Relaxed structures from a DFT study of interstitial H in a stack of orthorhombic Hf0.5Zr0.5O2 between TiN(111) electrodes

They can include metastable forms and reference structures, such as a clean host or a free molecule. Learned potentials proposed many of the starting structures, and made any amorphous part.

A periodic cell (HHf36N60O144Ti80Zr36, net moment 1 μB), relaxed in r2SCAN:
357
Lattice="15.1531 0 0 0 10.5307 0 -2.4378 1.1262 24.9902" pbc="T T T"
Ti 11.77 0.082 -0.001
Ti 8.745 0.151 0.001
Ti 1.09 2.751 0.044
Ti 4.075 2.847 0.024
Ti 10.153 2.765 0.019
Ti 1.09 8.023 0.042
Ti 4.092 8.112 0.016
Ti 2.658 0.172 0.083
Ti 2.648 5.431 0.074
N 7.173 1.085 1.05
N 10.211 6.296 1
N 1.107 1.02 1.144
N 10.246 1.021 1.088
N 4.144 1.081 1.127
N 13.249 1.052 1.096
N 2.591 3.674 1.143
N 5.637 3.722 1.076
N 8.684 3.696 1.063
N 11.719 3.663 1.067
N 14.734 3.667 1.101
N 1.106 6.288 1.142
N 4.135 6.342 1.124
N 7.166 6.346 1.065
N 13.233 6.295 1.073
N 2.596 8.94 1.146
N 8.685 8.94 1.068
N 11.736 8.916 1.096
N 14.748 8.936 1.124
N 5.646 8.983 1.097
Ti 10.207 4.58 2.242
Ti 8.686 7.188 2.229
Ti 2.613 1.946 2.34
Ti 8.678 1.93 2.268
Ti 11.732 1.926 2.278
Ti 14.74 1.916 2.322
Ti 5.647 1.955 2.271
Ti 13.237 4.532 2.281
Ti 1.107 4.554 2.33
Ti 4.134 4.573 2.326
Ti 7.175 4.557 2.257
Ti 2.611 7.205 2.341
Ti 5.651 7.225 2.264
Ti 11.726 7.188 2.262
Ti 14.737 7.174 2.326
Ti 1.097 9.827 2.33
Ti 4.148 9.838 2.323
Ti 7.174 9.829 2.265
Ti 10.208 9.836 2.302
Ti 13.241 9.798 2.297
N 5.657 0.198 3.515
N 8.7 0.18 3.504
N 11.726 0.167 3.533
N 7.176 2.816 3.499
N 10.21 2.805 3.51
N 13.228 2.8 3.548
N 8.7 5.444 3.488
N 11.717 5.432 3.509
N 5.654 5.455 3.511
N 7.182 8.078 3.499
N 10.211 8.06 3.507
N 13.224 8.059 3.548
N 2.614 0.169 3.572
N 14.738 0.171 3.57
N 1.095 2.803 3.578
N 4.13 2.81 3.556
N 2.612 5.432 3.575
N 14.736 5.43 3.561
N 1.095 8.066 3.576
N 4.132 8.07 3.553
Ti 7.189 1.031 4.713
Ti 8.703 3.691 4.712
Ti 7.171 6.313 4.704
Ti 8.692 8.952 4.717
Ti 1.11 1.041 4.84
Ti 4.129 1.05 4.791
Ti 13.202 1.024 4.804
Ti 10.206 1.062 4.765
Ti -0.421 3.685 4.791
Ti 2.631 3.69 4.828
Ti 5.645 3.676 4.759
Ti 11.706 3.695 4.781
Ti 1.118 6.304 4.838
Ti 4.13 6.304 4.799
Ti 10.205 6.333 4.75
Ti 13.202 6.288 4.785
Ti 11.711 8.945 4.78
Ti -0.413 8.951 4.799
Ti 2.627 8.95 4.822
Ti 5.663 8.953 4.757
N 5.697 1.944 5.937
N 8.698 1.924 5.93
N 10.203 4.538 5.936
N 7.189 4.58 5.875
N 5.67 7.205 5.934
N 8.689 7.18 5.928
N 10.196 9.814 5.937
N 7.179 9.867 5.905
N -0.437 1.92 6.01
N 2.637 1.897 6.015
N 11.716 1.955 5.971
N 4.158 4.54 5.995
N 1.1 4.565 6.009
N 13.182 4.589 6.004
N -0.436 7.183 5.994
N 2.628 7.165 5.999
N 11.709 7.21 5.962
N 1.095 9.825 6.004
N 4.159 9.814 5.961
N 13.18 9.854 5.998
Ti 7.224 2.864 7.014
Ti 5.728 5.428 7.008
Ti 8.688 5.398 7.044
Ti 7.191 8.12 6.992
Ti 5.649 10.739 7.026
Ti 8.682 10.694 7.046
Ti 1.095 2.818 7.146
Ti 4.213 2.79 7.149
Ti 10.215 2.771 7.115
Ti 13.245 2.86 7.107
Ti -0.468 5.426 7.123
Ti 11.634 5.493 7.091
Ti 1.081 8.085 7.148
Ti 4.196 8.091 7.114
Ti 10.202 8.064 7.105
Ti 13.233 8.114 7.084
Ti -0.475 10.686 7.121
Ti 11.633 10.755 7.119
Ti 2.655 5.38 7.175
Ti 2.674 10.622 7.174
O 5.816 9.014 8.133
H 11.646 9.034 8.094
O 5.845 3.685 8.192
O 7.161 6.358 8.158
O 1.211 1.109 8.353
O -0.554 3.519 8.446
O 8.709 3.629 8.436
O 1.166 6.4 8.364
O -0.597 8.782 8.448
O 4.238 0.931 8.486
O 9.896 1.04 8.502
O 9.951 6.28 8.475
O 8.687 8.826 8.457
Zr 2.678 2.27 9.551
Zr 10.47 4.485 9.569
Zr 0.742 4.73 9.579
Zr 2.619 7.554 9.575
Zr 10.426 9.792 9.582
Zr 0.713 9.985 9.579
Zr 8.09 1.861 9.725
Zr 13.119 1.732 9.839
Zr 4.929 4.434 9.842
Zr 13.129 6.994 9.841
Zr 8.11 7.111 9.772
Zr 4.831 9.657 9.787
O 6.67 0.601 10.617
O 6.643 3.181 10.725
O 11.737 3.2 10.709
O 6.662 5.845 10.701
O 6.614 8.443 10.703
O 11.721 8.466 10.702
O 11.711 0.574 10.828
O 11.715 5.827 10.816
O 1.78 0.724 11.007
O 1.38 3.277 10.983
O -0.809 5.556 11.042
O 1.77 5.987 11.037
O 1.318 8.562 11.029
O 9.184 0.499 11.085
O 9.199 3.124 11.125
O 9.181 5.776 11.078
O -0.812 10.812 11.07
O 4.01 2.91 11.16
O 9.175 8.382 11.18
O 3.952 8.163 11.257
O -1.111 2.805 11.449
O 14.001 8.046 11.492
O 4.389 10.705 11.597
O 4.397 5.425 11.654
Hf 7.736 9.748 11.937
Hf 5.537 1.806 12.004
Hf 12.909 4.412 12.044
Hf 7.756 4.477 11.964
Hf 5.517 7.085 12.02
Hf 10.572 1.849 12.054
Hf 10.589 7.112 12.059
Hf 12.894 9.681 12.052
Hf 0.487 1.793 12.208
Hf 2.709 4.449 12.175
Hf 0.478 7.066 12.23
Hf 2.709 9.709 12.161
O 6.898 0.67 13.24
O 11.901 0.622 13.321
O 6.467 3.302 13.261
O 11.524 3.268 13.29
O 6.902 5.936 13.27
O 11.911 5.889 13.31
O 11.514 8.535 13.295
O 6.462 8.574 13.255
O 1.436 3.169 13.475
O 1.777 5.799 13.507
O 1.434 8.435 13.499
O 1.773 11.071 13.493
O 8.863 3.997 13.746
O 9.529 1.367 13.796
O 9.535 6.628 13.797
O 8.844 9.273 13.756
O -0.603 1.282 13.922
O 4.538 1.412 13.908
O -1.249 3.975 13.869
O 3.781 3.955 13.937
O -0.602 6.544 13.941
O 4.543 6.685 13.94
O -1.256 9.245 13.881
O 3.777 9.233 13.947
Zr 7.84 2.247 14.565
Zr 12.898 2.206 14.625
Zr 10.517 4.845 14.596
Zr 5.464 4.873 14.56
Zr 7.84 7.513 14.56
Zr 12.9 7.481 14.627
Zr 5.458 10.135 14.558
Zr 10.5 10.111 14.597
Zr 2.844 2.17 14.731
Zr 2.841 7.441 14.742
Zr 0.4 4.794 14.767
Zr 0.404 10.064 14.76
O 6.491 3.493 15.846
O 6.484 8.755 15.847
O 6.871 0.848 15.851
O 11.885 0.853 15.903
O 11.529 3.483 15.878
O 6.878 6.11 15.86
O 11.889 6.117 15.892
O 11.526 8.75 15.877
O 1.772 0.862 16.015
O 1.441 3.483 16.038
O 1.772 6.129 16.024
O 1.434 8.753 16.048
O 8.884 2.824 16.341
O 8.881 8.089 16.338
O -1.218 2.807 16.409
O 4.45 5.433 16.365
O 9.507 5.435 16.377
O -1.226 8.069 16.419
O 4.449 10.703 16.363
O 9.497 10.709 16.379
O 3.835 2.812 16.457
O -0.613 5.44 16.502
O 3.832 8.082 16.465
O -0.618 10.708 16.496
Hf 5.514 1.896 17.105
Hf 10.521 1.903 17.142
Hf 7.838 4.525 17.13
Hf 5.512 7.159 17.1
Hf 10.524 7.171 17.128
Hf 7.829 9.795 17.126
Hf 2.814 4.544 17.224
Hf 12.868 4.521 17.172
Hf 2.815 9.809 17.225
Hf 12.863 9.79 17.175
Hf 0.426 1.898 17.266
Hf 0.426 7.165 17.275
O 6.511 3.236 18.404
O 11.514 3.268 18.438
O 6.838 5.88 18.43
O 11.866 5.9 18.444
O 6.496 8.507 18.418
O 11.511 8.527 18.433
O 6.835 11.147 18.439
O 1.753 5.818 18.53
O 1.754 11.088 18.522
O 11.858 11.16 18.459
O 1.445 3.191 18.594
O 1.449 8.457 18.6
O 4.447 1.35 18.79
O 4.444 6.617 18.777
O 9.479 1.39 18.884
O -1.257 3.984 18.918
O 3.836 3.962 18.926
O 8.844 3.998 18.923
O 9.48 6.638 18.863
O 3.834 9.234 18.934
O -1.257 9.253 18.918
O 8.843 9.268 18.886
O -0.617 1.351 19.011
O -0.614 6.617 19.018
Zr 7.841 2.229 19.743
Zr 12.871 2.246 19.726
Zr 5.46 4.873 19.669
Zr 10.486 4.895 19.697
Zr 7.845 7.479 19.703
Zr 12.866 7.516 19.722
Zr 5.449 10.15 19.686
Zr 10.47 10.15 19.711
Zr 2.886 2.165 19.778
Zr 0.387 4.814 19.797
Zr 2.9 7.429 19.783
Zr 0.392 10.078 19.791
O 1.705 0.955 21.043
O 6.436 3.552 21
O 11.418 3.546 21.059
O 4.205 5.779 21.112
O 1.712 6.218 21.057
O 6.772 6.154 21.096
O 11.886 6.176 21.065
O 6.429 8.79 21.063
O 11.447 8.82 21.055
O 4.187 11.041 21.128
O 6.74 11.432 21.1
O 11.906 11.446 21.094
O 1.412 3.594 21.245
O 1.403 8.857 21.247
O 8.928 8.208 21.329
O -1.259 2.977 21.412
O 3.873 3.093 21.43
O 9.405 5.626 21.376
O -1.25 8.24 21.41
O 3.866 8.343 21.438
O 9.419 10.916 21.365
O 8.851 2.931 21.474
O -0.712 5.524 21.493
O -0.697 10.791 21.492
Hf 7.895 9.804 22.122
Hf 0.289 1.942 22.179
Hf 5.335 1.999 22.217
Hf 7.88 4.622 22.169
Hf 2.854 4.743 22.236
Hf 0.281 7.192 22.191
Hf 5.355 7.23 22.218
Hf 2.836 9.973 22.226
Hf 10.49 2.014 22.269
Hf 12.795 4.641 22.278
Hf 10.472 7.264 22.278
Hf 12.82 9.89 22.259
O 12.201 3.038 23.625
O 4.6 5.685 23.61
O 11.081 5.652 23.589
O 12.224 8.311 23.624
O 10.969 10.95 23.629
O 4.734 11.065 23.643
O 6.346 3.055 23.663
O 1.628 5.753 23.668
O 1.627 11.033 23.657
O 7.765 11.003 23.768
O 0.199 3.054 23.855
O 0.21 8.33 23.857
Ti 10.779 3.93 24.92
Ti 4.725 4.016 24.921
Ti 9.311 6.507 24.915
Ti 6.192 6.58 24.925
Ti 10.837 9.204 24.934
Ti 4.678 9.284 24.92
Ti 3.207 1.303 24.983
Ti 12.321 1.296 24.968
Ti 3.221 6.597 24.965
Ti 12.336 6.57 24.956
Ti 7.791 9.215 24.987

A periodic cell (HHf36N60O144Ti80Zr36, net moment 1 μB), relaxed in r2SCAN:
357
Lattice="15.1531 0 0 0 10.5307 0 -2.4378 1.1262 24.9902" pbc="T T T"
Ti 8.749 0.148 -0.001
Ti 11.775 0.08 -0.002
Ti 1.095 2.748 0.043
Ti 4.079 2.844 0.024
Ti 10.156 2.762 0.017
Ti 1.095 8.021 0.042
Ti 4.098 8.109 0.015
Ti 2.664 0.168 0.082
Ti 2.653 5.427 0.073
N 7.177 1.083 1.048
N 10.216 6.292 0.999
N 1.112 1.017 1.144
N 10.25 1.018 1.086
N 13.254 1.048 1.094
N 4.15 1.078 1.125
N 2.596 3.671 1.142
N 5.642 3.719 1.075
N 8.689 3.695 1.06
N 11.723 3.661 1.065
N 14.738 3.663 1.101
N 1.111 6.285 1.141
N 4.14 6.338 1.123
N 7.17 6.343 1.064
N 13.238 6.292 1.073
N 2.6 8.937 1.146
N 8.689 8.938 1.067
N 11.741 8.913 1.093
N 14.753 8.932 1.124
N 5.651 8.98 1.097
Ti 10.213 4.578 2.244
Ti 8.69 7.184 2.227
Ti 2.619 1.942 2.339
Ti 8.683 1.928 2.265
Ti 11.735 1.926 2.272
Ti 14.745 1.915 2.321
Ti 5.652 1.952 2.271
Ti 13.242 4.53 2.281
Ti 1.114 4.55 2.329
Ti 4.138 4.569 2.323
Ti 7.178 4.554 2.255
Ti 2.616 7.202 2.34
Ti 5.655 7.222 2.265
Ti 11.731 7.187 2.261
Ti 14.743 7.169 2.323
Ti 1.099 9.823 2.332
Ti 4.152 9.835 2.322
Ti 7.178 9.827 2.263
Ti 10.213 9.832 2.302
Ti 13.245 9.792 2.296
N 5.662 0.195 3.515
N 8.703 0.176 3.501
N 11.729 0.163 3.528
N 7.18 2.813 3.497
N 10.214 2.803 3.507
N 13.232 2.798 3.543
N 8.703 5.44 3.485
N 11.722 5.427 3.51
N 5.658 5.453 3.511
N 7.187 8.075 3.498
N 10.215 8.056 3.505
N 13.229 8.055 3.547
N 2.619 0.167 3.572
N 14.744 0.167 3.567
N 1.1 2.799 3.578
N 4.135 2.807 3.555
N 2.618 5.429 3.574
N 14.741 5.426 3.561
N 1.099 8.063 3.576
N 4.138 8.067 3.551
Ti 7.197 1.028 4.715
Ti 8.706 3.686 4.708
Ti 7.18 6.308 4.704
Ti 10.209 6.327 4.746
Ti 8.698 8.947 4.718
Ti 1.117 1.037 4.841
Ti 4.136 1.046 4.791
Ti 13.207 1.022 4.782
Ti 10.207 1.061 4.755
Ti -0.417 3.682 4.793
Ti 2.634 3.689 4.827
Ti 5.65 3.674 4.757
Ti 11.711 3.678 4.784
Ti 1.12 6.302 4.836
Ti 4.134 6.302 4.8
Ti 13.2 6.29 4.782
Ti -0.414 8.948 4.8
Ti 2.639 8.947 4.819
Ti 11.712 8.94 4.789
Ti 5.664 8.951 4.756
N 5.703 1.942 5.938
N 8.699 1.919 5.927
N 10.209 4.537 5.934
N 7.192 4.575 5.872
N 5.674 7.204 5.932
N 8.697 7.18 5.927
N 10.188 9.799 5.931
N 7.186 9.863 5.907
N -0.428 1.914 6
N 2.643 1.895 6.015
N 11.716 1.945 5.965
N 4.162 4.537 5.995
N 1.106 4.561 6.005
N 13.185 4.594 6.005
N -0.436 7.179 5.997
N 2.633 7.162 5.998
N 11.711 7.208 5.967
N 1.109 9.819 6.001
N 4.165 9.81 5.959
N 13.175 9.848 5.992
Ti 7.228 2.866 7.014
Ti 5.732 5.426 7.008
Ti 8.687 5.393 7.043
Ti 7.197 8.115 6.989
Ti 5.654 10.735 7.025
Ti 1.102 2.819 7.147
Ti 10.204 2.769 7.108
Ti 13.245 2.849 7.1
Ti -0.456 5.42 7.115
Ti 11.642 5.492 7.092
Ti 10.213 8.036 7.116
Ti 1.088 8.079 7.143
Ti 4.202 8.09 7.115
Ti 13.241 8.119 7.091
Ti -0.47 10.674 7.105
Ti 8.698 10.689 7.051
Ti 11.613 10.748 7.09
Ti 4.218 2.788 7.15
Ti 2.658 5.376 7.176
Ti 2.689 10.62 7.173
H 13.198 1.079 8
O 5.825 9.011 8.136
O 5.847 3.685 8.193
O 7.168 6.357 8.159
O 1.214 1.104 8.348
O 8.708 3.627 8.435
O 1.157 6.397 8.365
O -0.591 8.792 8.444
O 4.242 0.931 8.487
O 9.923 1.037 8.493
O -0.554 3.516 8.457
O 9.957 6.277 8.466
O 8.713 8.827 8.462
Zr 2.68 2.268 9.552
Zr 10.464 4.495 9.573
Zr 0.752 4.726 9.584
Zr 2.623 7.55 9.573
Zr 10.465 9.785 9.576
Zr 0.726 9.984 9.579
Zr 8.092 1.863 9.729
Zr 13.129 1.78 9.848
Zr 4.922 4.434 9.841
Zr 13.098 7.038 9.831
Zr 8.101 7.122 9.778
Zr 4.834 9.662 9.786
O 6.665 0.602 10.614
O 6.643 3.181 10.726
O 11.74 3.226 10.715
O 6.656 5.848 10.7
O 6.615 8.446 10.705
O 11.719 8.488 10.71
O 11.706 0.588 10.838
O 11.704 5.85 10.818
O 1.786 0.722 11.008
O 1.367 3.27 10.982
O -0.813 5.561 11.038
O 1.768 5.986 11.039
O 1.321 8.559 11.025
O 9.174 0.517 11.088
O 9.203 3.139 11.117
O 9.173 5.787 11.077
O -0.803 10.821 11.07
O 4.004 2.911 11.165
O 9.176 8.392 11.178
O 3.952 8.166 11.252
O 14.019 2.799 11.505
O 13.997 8.059 11.49
O 4.39 10.703 11.6
O 4.393 5.426 11.655
Hf 7.738 9.756 11.937
Hf 5.535 1.807 12.004
Hf 7.751 4.482 11.963
Hf 5.513 7.087 12.022
Hf 10.569 1.859 12.056
Hf 12.908 4.437 12.053
Hf 10.58 7.124 12.068
Hf 12.9 9.701 12.057
Hf 0.488 1.789 12.214
Hf 2.706 4.449 12.174
Hf 0.469 7.068 12.224
Hf 2.709 9.707 12.162
O 6.896 0.675 13.241
O 11.902 0.635 13.327
O 6.463 3.307 13.259
O 11.518 3.28 13.294
O 6.899 5.941 13.27
O 11.905 5.9 13.316
O 11.513 8.545 13.297
O 6.459 8.579 13.254
O 1.431 3.174 13.477
O 1.772 5.803 13.506
O 1.428 8.438 13.497
O 1.771 11.073 13.494
O 8.858 4 13.745
O 9.527 1.371 13.798
O 9.53 6.631 13.799
O 8.843 9.277 13.757
O -0.601 1.287 13.936
O 4.535 1.415 13.909
O -1.261 3.992 13.889
O 3.776 3.958 13.939
O -0.608 6.55 13.938
O 4.54 6.688 13.941
O 3.773 9.235 13.948
O -1.259 9.254 13.886
Zr 12.895 2.214 14.623
Zr 7.835 2.25 14.565
Zr 10.512 4.848 14.598
Zr 5.46 4.876 14.56
Zr 7.833 7.518 14.561
Zr 12.896 7.488 14.628
Zr 5.455 10.139 14.556
Zr 10.499 10.118 14.598
Zr 2.841 2.174 14.732
Zr 2.835 7.444 14.739
Zr 0.399 4.8 14.768
Zr 0.402 10.066 14.764
O 6.487 3.495 15.846
O 6.48 8.758 15.847
O 6.868 0.851 15.851
O 11.883 0.857 15.905
O 11.524 3.486 15.88
O 6.874 6.113 15.86
O 11.885 6.12 15.893
O 11.521 8.754 15.879
O 1.769 0.864 16.017
O 1.435 3.486 16.04
O 1.768 6.132 16.024
O 1.43 8.754 16.049
O 8.88 2.827 16.341
O 8.877 8.091 16.339
O -1.225 2.808 16.416
O 4.446 5.434 16.366
O 9.502 5.437 16.379
O -1.23 8.072 16.42
O 4.446 10.704 16.363
O 9.494 10.711 16.38
O 3.831 2.814 16.459
O -0.616 5.444 16.504
O 3.827 8.083 16.465
O -0.618 10.708 16.502
Hf 5.51 1.897 17.105
Hf 10.517 1.906 17.143
Hf 7.833 4.527 17.13
Hf 5.507 7.162 17.099
Hf 10.52 7.174 17.129
Hf 7.825 9.798 17.126
Hf 2.81 4.546 17.225
Hf 12.864 4.524 17.172
Hf 2.812 9.811 17.225
Hf 12.859 9.793 17.176
Hf 0.421 1.9 17.267
Hf 0.422 7.168 17.276
O 6.506 3.238 18.403
O 11.509 3.271 18.439
O 6.833 5.882 18.429
O 11.862 5.903 18.444
O 6.491 8.509 18.417
O 11.507 8.53 18.434
O 6.831 11.149 18.439
O 1.748 5.82 18.53
O 1.75 11.09 18.523
O 11.854 11.163 18.46
O 1.44 3.193 18.594
O 1.444 8.46 18.601
O 4.443 1.351 18.789
O 4.439 6.618 18.777
O 9.475 1.392 18.884
O -1.263 3.987 18.919
O 3.831 3.963 18.926
O 8.839 4 18.923
O 9.476 6.639 18.864
O 3.829 9.235 18.934
O -1.262 9.255 18.92
O 8.838 9.27 18.887
O -0.62 1.354 19.014
O -0.618 6.62 19.02
Zr 7.836 2.231 19.742
Zr 12.867 2.249 19.726
Zr 5.455 4.873 19.669
Zr 10.482 4.896 19.698
Zr 7.839 7.48 19.703
Zr 12.861 7.518 19.723
Zr 5.445 10.151 19.686
Zr 10.466 10.152 19.711
Zr 2.881 2.165 19.778
Zr 0.383 4.815 19.797
Zr 2.895 7.43 19.783
Zr 0.387 10.08 19.791
O 1.7 0.955 21.042
O 6.432 3.552 20.998
O 11.413 3.547 21.06
O 4.199 5.78 21.11
O 1.707 6.219 21.057
O 6.767 6.154 21.095
O 11.881 6.177 21.065
O 6.425 8.79 21.061
O 11.442 8.821 21.056
O 4.182 11.042 21.128
O 6.736 11.432 21.1
O 11.902 11.448 21.091
O 1.409 3.595 21.244
O 1.398 8.858 21.246
O 8.922 8.206 21.329
O -1.262 2.978 21.411
O 3.87 3.093 21.427
O 9.401 5.625 21.378
O -1.255 8.241 21.411
O 3.862 8.343 21.437
O 9.416 10.914 21.367
O 8.846 2.93 21.474
O -0.717 5.525 21.492
O -0.703 10.792 21.492
Hf 7.891 9.803 22.121
Hf 0.283 1.942 22.178
Hf 5.331 2 22.217
Hf 7.875 4.621 22.169
Hf 2.85 4.742 22.235
Hf 0.275 7.193 22.19
Hf 5.35 7.23 22.218
Hf 2.832 9.971 22.224
Hf 10.486 2.013 22.268
Hf 12.791 4.643 22.279
Hf 10.467 7.263 22.277
Hf 12.813 9.893 22.262
O 12.205 3.037 23.625
O 4.604 5.682 23.608
O 11.08 5.651 23.588
O 12.228 8.31 23.626
O 10.978 10.946 23.624
O 4.741 11.063 23.643
O 6.351 3.054 23.66
O 1.63 5.75 23.668
O 1.628 11.031 23.657
O 7.771 11 23.767
O 0.205 3.051 23.855
O 0.216 8.328 23.857
Ti 10.784 3.926 24.918
Ti 4.728 4.013 24.918
Ti 9.317 6.503 24.917
Ti 6.197 6.578 24.922
Ti 10.843 9.201 24.935
Ti 4.683 9.281 24.918
Ti 3.211 1.299 24.982
Ti 12.327 1.294 24.965
Ti 3.226 6.594 24.964
Ti 12.342 6.566 24.955
Ti 7.795 9.212 24.986
